Relaxed structures from a DFT study of N on C's site next to interstitial H in C (Fd-3m)

They can include metastable forms, forms that only their symmetry keeps from distorting, and reference structures, such as a clean host or a free molecule. Many lattices were held, and may come from another functional. Learned potentials proposed many of the starting structures, and made any amorphous part.

A supercell with the defect (95 C, 1 H and 1 N atoms), relaxed in r2SCAN:
97
Lattice="-7.1196 3.5598 3.5598 -7.1196 -5.3397 1.7799 0 1.7799 8.8994" pbc="T T T"
C -4.005 -2.214 1.336
C -2.243 -0.431 1.32
C -6.672 -4.89 2.227
C -4.895 -3.101 2.239
C -3.124 -1.328 2.218
C -1.356 0.443 2.207
C -4.9 0.473 2.21
C -7.563 -4.006 3.115
C -5.78 -2.221 3.119
C -7.553 -0.437 3.111
C -4.003 -0.435 3.106
C -5.776 1.342 3.112
C -2.199 1.338 3.137
C -6.672 -3.119 4.011
C -8.439 -1.327 4.013
C -4.899 -1.337 4.003
C -6.673 0.446 3.997
C -3.113 0.448 4.006
C -8.457 2.234 3.993
C -4.89 2.23 4.01
C -10.184 -3.103 4.057
C -11.106 -2.209 4.923
C -7.553 -2.228 4.902
C -5.782 -0.456 4.883
C -9.338 -0.44 4.899
C -2.228 -0.449 4.891
C -7.57 1.333 4.881
C -4.004 1.332 4.894
C -5.787 3.112 4.893
C -8.437 -3.12 5.802
C -10.227 -1.329 5.802
C -6.673 -1.343 5.786
C -3.113 -1.333 5.788
C -8.459 0.443 5.783
C -4.902 0.422 5.762
C -1.333 0.443 5.783
C -6.691 2.211 5.763
C -3.12 2.223 5.792
C -5.794 1.288 6.627
C -7.607 3.106 6.63
C -7.547 -4.026 6.675
C -9.338 -2.23 6.686
C -5.776 -2.226 6.68
C -7.57 -0.458 6.672
C -11.125 -0.444 6.685
C -4.004 -0.445 6.671
C -9.357 1.331 6.67
C -2.222 1.335 6.674
C -4.946 2.164 7.506
C -6.73 3.958 7.511
C -6.644 -3.13 7.566
C -12.021 -1.341 7.57
C -8.458 -1.348 7.573
C -4.89 -1.329 7.57
C -10.244 0.438 7.571
C -6.691 0.422 7.552
C -3.12 0.451 7.563
C -8.48 2.211 7.552
C -5.973 2.92 8.264
C -7.609 1.288 8.445
C -4.028 1.343 8.443
C -11.148 -2.237 8.463
C -7.552 -2.234 8.459
C -12.908 -0.468 8.463
C -9.363 -0.461 8.467
C -5.787 -0.446 8.451
C -11.122 1.328 8.463
H -5.375 3.515 8.866
C -8.452 -3.116 9.344
C -6.672 -1.333 9.349
C -8.476 0.425 9.343
C -4.902 0.449 9.339
C -6.732 2.168 9.299
C -3.137 2.252 9.334
C -10.257 -1.346 9.371
C -12.018 0.431 9.372
C -9.343 -2.222 10.237
C -7.564 -0.445 10.232
C -5.79 1.343 10.211
C -9.318 1.358 10.237
C -7.547 3.116 10.213
C -5.776 -2.198 10.26
C -11.069 -0.391 10.296
C -3.95 3.179 10.287
C -8.448 -1.33 11.129
C -10.183 0.498 11.136
C -6.672 0.451 11.121
C -8.437 2.243 11.119
C -6.645 4.007 11.109
N -11.751 -1.066 11.389
C -9.313 -0.429 12.029
C -11.105 1.364 12.029
C -9.338 3.127 12.009
C -7.552 4.9 12.004
C -12.834 -0.386 12.07
C -10.227 2.242 12.91
C -12.002 0.499 12.958

A supercell with the defect (95 C, 1 H and 1 N atoms), relaxed in HSE06:
97
Lattice="-7.1196 3.5598 3.5598 -7.1196 -5.3397 1.7799 0 1.7799 8.8994" pbc="T T T"
C -4.006 -2.214 1.336
C -2.243 -0.431 1.32
C -6.672 -4.89 2.227
C -4.894 -3.101 2.239
C -3.124 -1.328 2.218
C -1.356 0.444 2.206
C -4.899 0.473 2.21
C -7.563 -4.006 3.115
C -5.781 -2.221 3.119
C -7.553 -0.437 3.111
C -4.003 -0.435 3.106
C -5.776 1.342 3.113
C -2.2 1.338 3.137
C -6.672 -3.119 4.011
C -8.439 -1.327 4.013
C -4.898 -1.337 4.003
C -6.673 0.446 3.997
C -3.113 0.448 4.006
C -8.457 2.234 3.993
C -4.89 2.23 4.01
C -10.184 -3.103 4.057
C -11.106 -2.209 4.922
C -7.553 -2.228 4.902
C -5.782 -0.456 4.883
C -9.338 -0.44 4.899
C -2.228 -0.449 4.891
C -7.57 1.333 4.881
C -4.004 1.332 4.894
C -5.787 3.112 4.893
C -8.437 -3.12 5.802
C -10.227 -1.329 5.802
C -6.673 -1.343 5.786
C -3.113 -1.333 5.788
C -8.459 0.443 5.783
C -4.901 0.422 5.762
C -1.333 0.442 5.782
C -6.69 2.212 5.763
C -3.12 2.223 5.792
C -5.794 1.287 6.627
C -7.608 3.105 6.629
C -7.548 -4.026 6.675
C -9.338 -2.23 6.686
C -5.776 -2.226 6.68
C -7.57 -0.458 6.672
C -11.125 -0.444 6.685
C -4.004 -0.445 6.671
C -9.357 1.331 6.67
C -2.222 1.335 6.674
C -4.944 2.163 7.504
C -6.731 3.959 7.51
C -6.644 -3.13 7.567
C -12.021 -1.341 7.569
C -8.458 -1.348 7.573
C -4.89 -1.33 7.569
C -10.244 0.438 7.571
C -6.691 0.422 7.552
C -3.119 0.451 7.563
C -8.479 2.211 7.552
C -5.974 2.918 8.263
C -7.61 1.288 8.444
C -4.028 1.343 8.442
C -11.148 -2.237 8.462
C -7.552 -2.235 8.459
C -12.909 -0.468 8.463
C -9.364 -0.461 8.467
C -5.787 -0.446 8.451
C -11.122 1.327 8.464
H -5.377 3.513 8.864
C -8.452 -3.116 9.344
C -6.672 -1.333 9.349
C -8.476 0.425 9.343
C -4.902 0.449 9.339
C -6.734 2.167 9.3
C -3.137 2.252 9.334
C -10.257 -1.346 9.371
C -12.018 0.431 9.372
C -9.343 -2.222 10.237
C -7.564 -0.445 10.232
C -5.79 1.343 10.212
C -9.318 1.358 10.237
C -7.548 3.116 10.213
C -5.777 -2.198 10.261
C -11.07 -0.391 10.298
C -3.951 3.181 10.286
C -8.448 -1.33 11.129
C -10.182 0.498 11.137
C -6.672 0.451 11.121
C -8.436 2.243 11.12
C -6.644 4.007 11.109
N -11.748 -1.063 11.391
C -9.314 -0.429 12.029
C -11.105 1.364 12.029
C -9.338 3.127 12.009
C -7.552 4.9 12.004
C -12.832 -0.387 12.069
C -10.226 2.242 12.911
C -12.001 0.5 12.959

A supercell with the defect (95 C, 1 H and 1 N atoms), relaxed in PBEsol:
97
Lattice="-7.1196 3.5598 3.5598 -7.1196 -5.3397 1.7799 0 1.7799 8.8994" pbc="T T T"
C -4.006 -2.214 1.335
C -2.243 -0.431 1.319
C -6.672 -4.89 2.227
C -4.895 -3.1 2.24
C -3.124 -1.328 2.218
C -1.357 0.444 2.206
C -4.9 0.472 2.21
C -7.563 -4.006 3.115
C -5.781 -2.221 3.119
C -7.553 -0.437 3.111
C -4.003 -0.435 3.106
C -5.776 1.342 3.113
C -2.199 1.337 3.137
C -6.672 -3.119 4.011
C -8.439 -1.327 4.013
C -4.898 -1.337 4.003
C -6.673 0.446 3.997
C -3.113 0.448 4.006
C -8.457 2.234 3.993
C -4.89 2.23 4.01
C -10.184 -3.102 4.057
C -11.106 -2.209 4.923
C -7.553 -2.228 4.902
C -5.782 -0.456 4.883
C -9.338 -0.44 4.899
C -2.227 -0.449 4.891
C -7.57 1.333 4.881
C -4.004 1.332 4.894
C -5.787 3.112 4.893
C -8.437 -3.12 5.803
C -10.227 -1.329 5.802
C -6.673 -1.343 5.786
C -3.113 -1.333 5.788
C -8.459 0.443 5.783
C -4.901 0.421 5.762
C -1.333 0.443 5.782
C -6.69 2.212 5.763
C -3.12 2.223 5.792
C -5.794 1.287 6.626
C -7.608 3.105 6.629
C -7.547 -4.025 6.676
C -9.338 -2.23 6.686
C -5.776 -2.225 6.68
C -7.57 -0.458 6.672
C -11.125 -0.444 6.685
C -4.004 -0.445 6.671
C -9.357 1.33 6.669
C -2.222 1.335 6.674
C -4.944 2.163 7.505
C -6.731 3.96 7.511
C -6.645 -3.13 7.567
C -12.021 -1.341 7.569
C -8.458 -1.348 7.574
C -4.89 -1.329 7.569
C -10.244 0.438 7.571
C -6.691 0.422 7.552
C -3.12 0.451 7.563
C -8.479 2.211 7.552
C -5.977 2.915 8.26
C -7.61 1.288 8.445
C -4.028 1.343 8.442
C -11.147 -2.238 8.463
C -7.552 -2.235 8.459
C -12.908 -0.467 8.463
C -9.364 -0.461 8.467
C -5.787 -0.446 8.451
C -11.122 1.327 8.463
H -5.37 3.52 8.872
C -8.452 -3.116 9.344
C -6.672 -1.333 9.349
C -8.477 0.424 9.343
C -4.902 0.449 9.339
C -6.733 2.168 9.301
C -3.138 2.251 9.333
C -10.258 -1.347 9.37
C -12.018 0.431 9.371
C -9.343 -2.222 10.236
C -7.564 -0.445 10.232
C -5.79 1.343 10.212
C -9.318 1.359 10.237
C -7.547 3.116 10.213
C -5.777 -2.197 10.261
C -11.069 -0.391 10.295
C -3.95 3.178 10.286
C -8.448 -1.33 11.129
C -10.182 0.498 11.137
C -6.672 0.45 11.121
C -8.436 2.243 11.12
C -6.645 4.007 11.108
N -11.749 -1.064 11.39
C -9.314 -0.429 12.029
C -11.105 1.364 12.029
C -9.338 3.127 12.008
C -7.551 4.9 12.004
C -12.834 -0.386 12.07
C -10.226 2.242 12.911
C -12.001 0.5 12.959

A supercell with the defect (95 C, 1 H and 1 N atoms), relaxed in RPBE:
97
Lattice="-7.1196 3.5598 3.5598 -7.1196 -5.3397 1.7799 0 1.7799 8.8994" pbc="T T T"
C -4.005 -2.214 1.336
C -2.243 -0.432 1.319
C -6.672 -4.89 2.227
C -4.895 -3.1 2.24
C -3.124 -1.328 2.218
C -1.356 0.444 2.206
C -4.899 0.472 2.21
C -7.563 -4.006 3.115
C -5.781 -2.221 3.119
C -7.553 -0.437 3.111
C -4.003 -0.435 3.106
C -5.776 1.342 3.113
C -2.199 1.337 3.137
C -6.672 -3.119 4.011
C -8.439 -1.327 4.013
C -4.898 -1.337 4.003
C -6.673 0.446 3.997
C -3.113 0.448 4.006
C -8.457 2.234 3.993
C -4.89 2.23 4.01
C -10.184 -3.103 4.057
C -11.106 -2.209 4.922
C -7.553 -2.228 4.902
C -5.782 -0.456 4.883
C -9.338 -0.44 4.899
C -2.227 -0.448 4.891
C -7.57 1.333 4.881
C -4.004 1.332 4.894
C -5.787 3.112 4.893
C -8.437 -3.12 5.803
C -10.227 -1.329 5.802
C -6.673 -1.343 5.786
C -3.113 -1.333 5.788
C -8.459 0.443 5.783
C -4.901 0.422 5.762
C -1.333 0.443 5.783
C -6.69 2.212 5.763
C -3.12 2.223 5.792
C -5.794 1.287 6.627
C -7.607 3.105 6.63
C -7.547 -4.025 6.676
C -9.338 -2.23 6.686
C -5.776 -2.226 6.68
C -7.57 -0.458 6.672
C -11.125 -0.444 6.685
C -4.004 -0.445 6.671
C -9.357 1.33 6.669
C -2.222 1.335 6.674
C -4.943 2.164 7.506
C -6.73 3.96 7.511
C -6.645 -3.129 7.567
C -12.021 -1.341 7.569
C -8.458 -1.347 7.573
C -4.89 -1.329 7.569
C -10.244 0.438 7.571
C -6.691 0.422 7.552
C -3.119 0.451 7.563
C -8.479 2.211 7.552
C -5.975 2.917 8.262
C -7.61 1.288 8.445
C -4.028 1.343 8.443
C -11.147 -2.237 8.463
C -7.552 -2.234 8.459
C -12.908 -0.467 8.463
C -9.364 -0.461 8.467
C -5.787 -0.446 8.451
C -11.122 1.328 8.463
H -5.373 3.516 8.868
C -8.452 -3.115 9.344
C -6.672 -1.333 9.349
C -8.477 0.424 9.343
C -4.902 0.449 9.339
C -6.733 2.168 9.302
C -3.138 2.251 9.334
C -10.258 -1.346 9.369
C -12.018 0.431 9.371
C -9.343 -2.222 10.236
C -7.564 -0.445 10.232
C -5.79 1.343 10.212
C -9.318 1.359 10.237
C -7.547 3.117 10.214
C -5.777 -2.197 10.261
C -11.069 -0.391 10.294
C -3.95 3.177 10.287
C -8.448 -1.33 11.129
C -10.183 0.498 11.136
C -6.672 0.45 11.121
C -8.436 2.243 11.12
C -6.646 4.007 11.109
N -11.751 -1.066 11.388
C -9.314 -0.429 12.029
C -11.106 1.364 12.029
C -9.338 3.127 12.009
C -7.552 4.9 12.004
C -12.836 -0.386 12.07
C -10.226 2.242 12.911
C -12.001 0.5 12.959
